Relaxed structures from a DFT study of AlHCp adsorbed on Al/Rh-terminated RhAl(110)

They can include metastable forms and reference structures, such as a clean host or a free molecule. Learned potentials proposed many of the starting structures, and made any amorphous part.

A slab (Al33C5H6Rh32), relaxed in rev-vdW-DF2 with the first 32 atoms held:
76
Lattice="10.3569 0 0 -3.4523 9.7646 0 0 0 25" pbc="T T F"
Rh 0.863 1.221 6
Al 3.452 1.221 6
Rh 6.042 1.221 6
Al 8.631 1.221 6
Al 0 3.662 6
Rh 2.589 3.662 6
Al 5.178 3.662 6
Rh 7.768 3.662 6
Rh -0.863 6.103 6
Al 1.726 6.103 6
Rh 4.315 6.103 6
Al 6.905 6.103 6
Al -1.726 8.544 6
Rh 0.863 8.544 6
Al 3.452 8.544 6
Rh 6.042 8.544 6
Al 0 0 8.114
Rh 2.589 0 8.114
Al 5.178 0 8.114
Rh 7.768 0 8.114
Rh -0.863 2.441 8.114
Al 1.726 2.441 8.114
Rh 4.315 2.441 8.114
Al 6.905 2.441 8.114
Al -1.726 4.882 8.114
Rh 0.863 4.882 8.114
Al 3.452 4.882 8.114
Rh 6.042 4.882 8.114
Rh -2.589 7.324 8.114
Al 0 7.324 8.114
Rh 2.589 7.324 8.114
Al 5.179 7.324 8.114
Rh 0.851 1.23 10.187
Al 3.452 1.217 10.245
Rh 6.047 1.216 10.196
Rh 2.583 3.666 10.19
Al 5.173 3.671 10.244
Rh 7.784 3.651 10.186
Rh -0.862 6.099 10.192
Rh 4.301 6.116 10.181
Al 6.902 6.099 10.241
Al -1.715 8.541 10.247
Rh 0.891 8.528 10.189
Rh 6.031 8.549 10.194
Al 8.631 1.222 10.251
Al 0.005 3.669 10.259
Al 1.718 6.091 10.258
Al 3.453 8.545 10.259
Rh 2.602 0.002 12.241
Rh 6.029 4.902 12.234
Rh 7.766 7.309 12.249
Rh 7.793 0.039 12.312
Rh 9.47 2.41 12.317
Rh 4.293 2.454 12.251
Rh 0.851 4.872 12.275
Rh 2.555 7.328 12.322
Al 6.846 2.487 12.38
Al 3.461 4.906 12.443
Al -0.011 7.336 12.45
Al 5.163 7.324 12.444
Al -3.398 9.728 12.376
Al 5.178 0.008 12.46
Al 1.71 2.43 12.455
Al 8.615 4.865 12.455
H 2.98 6.899 13.835
Al 8.653 1.251 14.319
H 5.76 8.723 16.105
H 3.236 9.674 16.069
C 8.924 0.004 16.177
C 7.592 0.507 16.162
H 0.543 1.064 16.231
C 9.814 1.114 16.243
C 7.657 1.929 16.216
H 6.809 2.609 16.185
C 9.031 2.304 16.269
H -0.941 3.321 16.274

A slab (Al33C5H6Rh32), relaxed in rev-vdW-DF2 with the first 32 atoms held:
76
Lattice="10.3569 0 0 -3.4523 9.7646 0 0 0 25" pbc="T T F"
Rh 0.863 1.221 6
Al 3.452 1.221 6
Rh 6.042 1.221 6
Al 8.631 1.221 6
Al 0 3.662 6
Rh 2.589 3.662 6
Al 5.178 3.662 6
Rh 7.768 3.662 6
Rh -0.863 6.103 6
Al 1.726 6.103 6
Rh 4.315 6.103 6
Al 6.905 6.103 6
Al -1.726 8.544 6
Rh 0.863 8.544 6
Al 3.452 8.544 6
Rh 6.042 8.544 6
Al 0 0 8.114
Rh 2.589 0 8.114
Al 5.178 0 8.114
Rh 7.768 0 8.114
Rh -0.863 2.441 8.114
Al 1.726 2.441 8.114
Rh 4.315 2.441 8.114
Al 6.905 2.441 8.114
Al -1.726 4.882 8.114
Rh 0.863 4.882 8.114
Al 3.452 4.882 8.114
Rh 6.042 4.882 8.114
Rh -2.589 7.324 8.114
Al 0 7.324 8.114
Rh 2.589 7.324 8.114
Al 5.179 7.324 8.114
Rh 0.863 1.218 10.181
Al 3.446 1.225 10.248
Rh 6.05 1.221 10.187
Al 8.64 1.228 10.232
Al 0.009 3.656 10.247
Rh 2.592 3.664 10.182
Rh 7.746 3.672 10.197
Rh -0.88 6.12 10.194
Al 1.718 6.091 10.236
Rh 4.327 6.089 10.209
Rh 0.866 8.535 10.188
Al 3.448 8.545 10.248
Rh 6.052 8.54 10.197
Al 5.177 3.66 10.274
Al 6.907 6.101 10.28
Al -1.724 8.552 10.269
Rh 9.484 2.413 12.248
Rh 2.575 0.01 12.261
Rh 4.3 2.453 12.258
Al -1.666 4.832 12.335
Rh 0.876 4.899 12.253
Rh 2.596 7.345 12.306
Al 5.179 7.328 12.345
Rh 4.299 9.748 12.302
Al 5.125 0.036 12.368
Al 1.716 2.446 12.43
Al 6.901 2.401 12.429
Al 3.445 4.904 12.447
Rh 6.07 4.889 12.395
Al 0.022 7.336 12.444
Rh 7.759 7.31 12.364
Al 6.886 9.757 12.45
Al 3.447 8.553 14.261
C 7.363 5.496 14.373
H 8.201 4.815 14.582
C 7.508 6.94 14.58
C 6.003 5.12 14.678
H 5.713 4.117 14.989
H -1.912 7.357 14.953
C 6.238 7.378 15.141
C 5.358 6.313 15.196
H 6.046 8.391 15.495
H 4.349 6.329 15.611
H 3.344 8.649 15.851

A slab (Al33C5H6Rh32), relaxed in rev-vdW-DF2 with the first 32 atoms held:
76
Lattice="10.3569 0 0 -3.4523 9.7646 0 0 0 25" pbc="T T F"
Rh 0.863 1.221 6
Al 3.452 1.221 6
Rh 6.042 1.221 6
Al 8.631 1.221 6
Al 0 3.662 6
Rh 2.589 3.662 6
Al 5.178 3.662 6
Rh 7.768 3.662 6
Rh -0.863 6.103 6
Al 1.726 6.103 6
Rh 4.315 6.103 6
Al 6.905 6.103 6
Al -1.726 8.544 6
Rh 0.863 8.544 6
Al 3.452 8.544 6
Rh 6.042 8.544 6
Al 0 0 8.114
Rh 2.589 0 8.114
Al 5.178 0 8.114
Rh 7.768 0 8.114
Rh -0.863 2.441 8.114
Al 1.726 2.441 8.114
Rh 4.315 2.441 8.114
Al 6.905 2.441 8.114
Al -1.726 4.882 8.114
Rh 0.863 4.882 8.114
Al 3.452 4.882 8.114
Rh 6.042 4.882 8.114
Rh -2.589 7.324 8.114
Al 0 7.324 8.114
Rh 2.589 7.324 8.114
Al 5.179 7.324 8.114
Rh 0.865 1.223 10.181
Al 3.457 1.225 10.242
Rh 6.036 1.222 10.186
Al 8.625 1.224 10.246
Al -0.004 3.659 10.242
Rh 2.598 3.654 10.181
Rh 7.764 3.666 10.186
Rh -0.862 6.113 10.214
Al 1.732 6.099 10.242
Rh 4.325 6.097 10.181
Al 6.902 6.097 10.242
Rh 0.854 8.54 10.214
Al 3.454 8.549 10.242
Rh 6.04 8.542 10.181
Al 5.183 3.659 10.251
Al -1.729 8.546 10.255
Rh 0.892 4.839 12.232
Rh 2.64 7.31 12.233
Rh 7.758 0.008 12.252
Rh 4.31 2.431 12.26
Rh 9.483 2.447 12.252
Rh 6.05 4.891 12.26
Rh -2.594 7.359 12.287
Rh -0.899 9.757 12.287
Al 10.321 0.026 12.404
Al 6.904 2.442 12.44
Al -1.725 4.899 12.438
Al 3.473 4.868 12.403
Al 1.711 9.758 12.439
Al 1.718 2.415 12.452
Al 0.076 7.269 12.489
Al 5.2 7.339 12.453
H 0.078 7.27 14.207
Al -1.482 8.374 14.334
H 6.094 8.985 15.595
H 1.003 1.2 15.707
C 1.184 0.155 15.946
C 7.136 8.88 15.889
H 7.34 6.666 16.21
C -2.561 7.653 16.194
C -1.005 9.352 16.29
H 3.385 0.127 16.402
C -1.194 7.948 16.472
H -0.425 7.229 16.742

A slab (Al33C5H6Rh32), relaxed in rev-vdW-DF2 with the first 32 atoms held:
76
Lattice="10.3569 0 0 -3.4523 9.7646 0 0 0 25" pbc="T T F"
Rh 0.863 1.221 6
Al 3.452 1.221 6
Rh 6.042 1.221 6
Al 8.631 1.221 6
Al 0 3.662 6
Rh 2.589 3.662 6
Al 5.178 3.662 6
Rh 7.768 3.662 6
Rh -0.863 6.103 6
Al 1.726 6.103 6
Rh 4.315 6.103 6
Al 6.905 6.103 6
Al -1.726 8.544 6
Rh 0.863 8.544 6
Al 3.452 8.544 6
Rh 6.042 8.544 6
Al 0 0 8.114
Rh 2.589 0 8.114
Al 5.178 0 8.114
Rh 7.768 0 8.114
Rh -0.863 2.441 8.114
Al 1.726 2.441 8.114
Rh 4.315 2.441 8.114
Al 6.905 2.441 8.114
Al -1.726 4.882 8.114
Rh 0.863 4.882 8.114
Al 3.452 4.882 8.114
Rh 6.042 4.882 8.114
Rh -2.589 7.324 8.114
Al 0 7.324 8.114
Rh 2.589 7.324 8.114
Al 5.179 7.324 8.114
Rh 0.86 1.225 10.186
Al 3.449 1.217 10.241
Rh 6.051 1.213 10.181
Al -0.002 3.656 10.242
Rh 2.59 3.671 10.214
Al 5.185 3.658 10.242
Rh 7.778 3.656 10.181
Rh -0.864 6.101 10.181
Rh 4.306 6.099 10.214
Al 6.906 6.107 10.242
Al -1.731 8.548 10.246
Rh 0.865 8.546 10.181
Al 3.457 8.548 10.242
Rh 6.036 8.546 10.186
Al 8.635 1.218 10.251
Al 1.723 6.105 10.255
Rh 4.345 2.397 12.232
Rh 6.093 4.869 12.232
Rh 2.578 0.006 12.252
Rh -0.855 2.45 12.26
Rh 0.859 4.918 12.287
Rh 2.554 7.316 12.288
Rh 7.758 7.332 12.252
Rh 4.31 9.754 12.26
Al -0.001 0.001 12.44
Al 6.926 2.426 12.403
Al 1.727 2.457 12.438
Al -0.035 7.349 12.405
Al 5.163 7.317 12.439
Al 3.529 4.828 12.486
Al -1.704 4.899 12.454
Al 1.718 9.738 12.453
H 3.54 4.822 14.203
Al 1.974 5.931 14.333
H -0.654 7.123 15.557
H 1.604 8.565 15.841
C 0.315 6.738 15.87
H -0.057 4.533 16.043
C 1.501 7.497 16.015
C 0.63 5.372 16.114
C 2.015 5.288 16.44
C 2.561 6.607 16.363
H 3.599 6.881 16.537
H 2.565 4.381 16.676

A slab (Al33C5H6Rh32), relaxed in rev-vdW-DF2 with the first 32 atoms held:
76
Lattice="10.3569 0 0 -3.4523 9.7646 0 0 0 25" pbc="T T F"
Rh 0.863 1.221 6
Al 3.452 1.221 6
Rh 6.042 1.221 6
Al 8.631 1.221 6
Al 0 3.662 6
Rh 2.589 3.662 6
Al 5.178 3.662 6
Rh 7.768 3.662 6
Rh -0.863 6.103 6
Al 1.726 6.103 6
Rh 4.315 6.103 6
Al 6.905 6.103 6
Al -1.726 8.544 6
Rh 0.863 8.544 6
Al 3.452 8.544 6
Rh 6.042 8.544 6
Al 0 0 8.114
Rh 2.589 0 8.114
Al 5.178 0 8.114
Rh 7.768 0 8.114
Rh -0.863 2.441 8.114
Al 1.726 2.441 8.114
Rh 4.315 2.441 8.114
Al 6.905 2.441 8.114
Al -1.726 4.882 8.114
Rh 0.863 4.882 8.114
Al 3.452 4.882 8.114
Rh 6.042 4.882 8.114
Rh -2.589 7.324 8.114
Al 0 7.324 8.114
Rh 2.589 7.324 8.114
Al 5.179 7.324 8.114
Rh 0.86 1.223 10.185
Al 3.455 1.23 10.249
Rh 6.047 1.215 10.184
Al -0.01 3.651 10.235
Rh 2.576 3.667 10.186
Al 5.177 3.651 10.243
Rh 7.772 3.662 10.19
Rh -0.877 6.108 10.202
Al 1.729 6.11 10.25
Rh 4.309 6.111 10.189
Rh 0.868 8.544 10.195
Rh 6.063 8.524 10.202
Al 3.456 8.55 10.25
Al 8.625 1.217 10.25
Al 6.905 6.094 10.263
Al -1.722 8.55 10.254
Rh 2.581 0.038 12.247
Rh 6.041 4.859 12.241
Rh 4.324 2.429 12.255
Rh -0.862 2.457 12.257
Rh 0.862 4.909 12.276
Rh 2.561 7.295 12.325
Rh 7.757 7.335 12.34
Rh 4.311 9.747 12.257
Al 10.335 0.037 12.371
Al 6.901 2.423 12.439
Al 3.48 4.842 12.394
Al 5.128 7.305 12.423
Al -0.016 7.362 12.372
Al 1.735 2.486 12.485
Al -1.7 4.882 12.482
Al 1.739 9.758 12.465
Al 1.617 6.069 14.327
C -2.383 7.231 14.649
H 6.993 7.71 14.714
H -1.074 9.05 14.816
C -1.167 7.963 14.866
C 8.209 5.886 15.133
H 7.449 5.108 15.193
C -0.213 7.086 15.448
C -0.854 5.811 15.637
H 2.269 5.614 15.714
H 0.658 7.451 16.002
H -0.395 4.934 16.091

A slab (Al33C5H6Rh32), relaxed in rev-vdW-DF2 with the first 32 atoms held:
76
Lattice="10.3569 0 0 -3.4523 9.7646 0 0 0 25" pbc="T T F"
Rh 0.863 1.221 6
Al 3.452 1.221 6
Rh 6.042 1.221 6
Al 8.631 1.221 6
Al 0 3.662 6
Rh 2.589 3.662 6
Al 5.178 3.662 6
Rh 7.768 3.662 6
Rh -0.863 6.103 6
Al 1.726 6.103 6
Rh 4.315 6.103 6
Al 6.905 6.103 6
Al -1.726 8.544 6
Rh 0.863 8.544 6
Al 3.452 8.544 6
Rh 6.042 8.544 6
Al 0 0 8.114
Rh 2.589 0 8.114
Al 5.178 0 8.114
Rh 7.768 0 8.114
Rh -0.863 2.441 8.114
Al 1.726 2.441 8.114
Rh 4.315 2.441 8.114
Al 6.905 2.441 8.114
Al -1.726 4.882 8.114
Rh 0.863 4.882 8.114
Al 3.452 4.882 8.114
Rh 6.042 4.882 8.114
Rh -2.589 7.324 8.114
Al 0 7.324 8.114
Rh 2.589 7.324 8.114
Al 5.179 7.324 8.114
Rh 0.849 1.231 10.189
Al 3.445 1.224 10.243
Rh 6.057 1.207 10.204
Rh 2.582 3.669 10.188
Al 5.174 3.669 10.242
Rh 7.784 3.651 10.189
Rh -0.854 6.098 10.189
Rh 4.307 6.112 10.188
Al 6.912 6.096 10.241
Al -1.72 8.541 10.243
Rh 0.872 8.538 10.186
Al 3.445 8.538 10.249
Rh 6.021 8.551 10.204
Al 8.628 1.214 10.259
Al 0.008 3.672 10.255
Al 1.729 6.106 10.259
Rh 2.595 0.002 12.245
Rh 4.293 2.456 12.248
Rh 6.04 4.889 12.242
Rh -2.574 7.307 12.247
Rh 9.467 2.401 12.315
Rh 0.869 4.89 12.272
Rh 2.609 7.383 12.305
Al 5.138 0.038 12.425
Rh 7.76 0.012 12.389
Al 6.848 2.484 12.386
Al 5.231 7.288 12.419
Al -3.397 9.724 12.382
Al 1.714 2.435 12.455
Al 3.461 4.899 12.451
Al 8.626 4.868 12.457
Al 0.004 7.334 12.452
H 3.763 8.335 13.378
Al 8.675 1.291 14.34
C 9.219 0.18 16.215
C 7.815 0.417 16.223
C -0.479 1.444 16.24
H 0.596 1.603 16.2
C 7.606 1.826 16.242
H 6.643 2.331 16.216
H 9.065 3.531 16.229
H 6.251 8.972 16.163
H 3.587 9.422 16.165
C 8.883 2.459 16.258

A slab (Al33C5H6Rh32), relaxed in rev-vdW-DF2 with the first 32 atoms held:
76
Lattice="10.3569 0 0 -3.4523 9.7646 0 0 0 25" pbc="T T F"
Rh 0.863 1.221 6
Al 3.452 1.221 6
Rh 6.042 1.221 6
Al 8.631 1.221 6
Al 0 3.662 6
Rh 2.589 3.662 6
Al 5.178 3.662 6
Rh 7.768 3.662 6
Rh -0.863 6.103 6
Al 1.726 6.103 6
Rh 4.315 6.103 6
Al 6.905 6.103 6
Al -1.726 8.544 6
Rh 0.863 8.544 6
Al 3.452 8.544 6
Rh 6.042 8.544 6
Al 0 0 8.114
Rh 2.589 0 8.114
Al 5.178 0 8.114
Rh 7.768 0 8.114
Rh -0.863 2.441 8.114
Al 1.726 2.441 8.114
Rh 4.315 2.441 8.114
Al 6.905 2.441 8.114
Al -1.726 4.882 8.114
Rh 0.863 4.882 8.114
Al 3.452 4.882 8.114
Rh 6.042 4.882 8.114
Rh -2.589 7.324 8.114
Al 0 7.324 8.114
Rh 2.589 7.324 8.114
Al 5.179 7.324 8.114
Rh 0.839 1.23 10.203
Al 3.462 1.214 10.244
Rh 6.046 1.22 10.179
Rh 2.573 3.681 10.203
Al 5.175 3.653 10.224
Rh 7.792 3.651 10.219
Rh -0.845 6.084 10.219
Rh 4.312 6.101 10.178
Al 6.898 6.107 10.249
Rh 0.865 8.539 10.179
Al 3.449 8.546 10.248
Rh 6.042 8.547 10.178
Al -1.719 8.55 10.225
Al 8.627 1.215 10.266
Al 0.004 3.659 10.275
Al 1.73 6.108 10.266
Rh 4.337 2.458 12.243
Rh -0.872 9.74 12.243
Rh 7.754 0.003 12.258
Al 1.803 2.388 12.334
Rh 6.034 4.903 12.275
Rh 2.582 7.335 12.258
Rh 7.746 7.324 12.275
Al 5.169 0.007 12.43
Rh -0.821 2.444 12.393
Al 6.897 2.466 12.411
Rh 0.874 4.84 12.394
Al -1.722 4.88 12.43
Al 3.492 4.906 12.432
Al -0.025 7.323 12.412
Al 5.152 7.342 12.413
Al 6.896 9.719 12.432
Al 7.154 5.926 14.278
C 0.068 2.705 14.463
C 9.059 3.125 14.5
C 0.923 3.913 14.463
C 0.072 5.061 14.501
C -1.363 4.623 14.643
H 0.421 1.753 14.863
H 8.277 2.495 14.928
H 1.937 3.897 14.864
H 0.405 6.008 14.929
H 8.622 4.886 15.655
H 6.727 6.228 15.786
